Relaxed surfaces of Zn3P2O8 (P21/c)

Miller indices refer to the conventional cell with roughly a = 5.0 Å, b = 8.4 Å, c = 8.6 Å, beta = 119.8°. A slab's termination, or an adsorbate's site, needn't be the most stable one. Unless it was free, the lattice is the bulk crystal's, which may come from another functional.

A (011) slab with H2O added as an adsorbate (H2O33P8Zn12), relaxed in r2SCAN with the first 41 atoms held:
55
Lattice="5.0408 0 0 0.7227 11.2848 0 0 0 26.3645" pbc="T T F"
O 2.028 1.038 5.84
Zn 0.467 1.728 6.723
O 3.279 9.976 6.698
P 2.582 0.197 6.998
O 4.047 0.592 7.337
O 0.334 3.395 7.574
Zn 2.702 8.822 8.017
O 1.68 0.525 8.225
O 0.858 9.153 8.553
O 1.307 6.734 8.672
O 3.934 7.516 8.73
Zn 0 0 9.13
P 0.382 3.464 9.105
Zn 2.882 5.642 9.13
P 5.381 7.821 9.155
O 1.83 3.769 9.53
O 4.484 4.568 9.586
O 4.893 2.14 9.724
O 4.161 10.707 10.145
Zn 3.182 2.775 10.49
O 5.402 7.933 10.697
O 1.775 10.671 10.945
O 2.734 5.984 11.324
P 3.222 11.057 11.297
O 2.521 1.291 11.587
Zn 5.463 9.601 11.82
Zn 1.023 6.672 12.044
O 3.243 3.698 12.277
O 3.752 10.289 12.54
P 3.264 5.216 12.568
O 4.711 5.602 12.92
O 1.084 8.34 13.168
Zn 2.582 2.213 13.374
O 2.325 5.566 13.72
O 0.87 2.848 14.14
O 1.28 0.42 14.278
O 3.934 1.219 14.335
Zn 0.723 4.988 14.734
P 1.105 8.452 14.709
Zn 3.604 10.63 14.734
P 0.341 1.524 14.76
O 2.554 8.76 15.178
O 5.181 9.541 15.189
O 0.588 7.12 15.312
O 4.094 4.447 15.617
Zn 3.78 7.434 15.843
O 0.379 1.592 16.287
O 1.722 4.422 16.498
P 3.197 4.77 16.818
O 3.283 6.261 17.191
Zn 0.39 3.169 17.328
O 3.696 3.888 17.998
H 2.407 3.245 18.767
O 1.497 2.911 19.022
H 1.196 3.456 19.756

A (011) slab with H2O added as an adsorbate (H2O33P8Zn12), relaxed in r2SCAN with the first 41 atoms held:
55
Lattice="5.0408 0 0 0.7227 11.2848 0 0 0 26.3645" pbc="T T F"
O 2.028 1.038 5.84
Zn 0.467 1.728 6.723
O 3.279 9.976 6.698
P 2.582 0.197 6.998
O 4.047 0.592 7.337
O 0.334 3.395 7.574
Zn 2.702 8.822 8.017
O 1.68 0.525 8.225
O 0.858 9.153 8.553
O 1.307 6.734 8.672
O 3.934 7.516 8.73
Zn 0 0 9.13
P 0.382 3.464 9.105
Zn 2.882 5.642 9.13
P 5.381 7.821 9.155
O 1.83 3.769 9.53
O 4.484 4.568 9.586
O 4.893 2.14 9.724
O 4.161 10.707 10.145
Zn 3.182 2.775 10.49
O 5.402 7.933 10.697
O 1.775 10.671 10.945
O 2.734 5.984 11.324
P 3.222 11.057 11.297
O 2.521 1.291 11.587
Zn 5.463 9.601 11.82
Zn 1.023 6.672 12.044
O 3.243 3.698 12.277
O 3.752 10.289 12.54
P 3.264 5.216 12.568
O 4.711 5.602 12.92
O 1.084 8.34 13.168
Zn 2.582 2.213 13.374
O 2.325 5.566 13.72
O 0.87 2.848 14.14
O 1.28 0.42 14.278
O 3.934 1.219 14.335
Zn 0.723 4.988 14.734
P 1.105 8.452 14.709
Zn 3.604 10.63 14.734
P 0.341 1.524 14.76
O 2.556 8.758 15.178
O 5.186 9.546 15.188
O 0.587 7.122 15.312
O 4.079 4.461 15.588
Zn 3.774 7.421 15.84
O 0.377 1.59 16.289
O 1.722 4.424 16.505
P 3.205 4.766 16.809
O 3.294 6.252 17.194
Zn 0.415 3.181 17.344
O 3.716 3.866 17.967
H 2.484 3.084 18.694
O 1.596 2.677 18.926
H 1.738 1.727 18.973
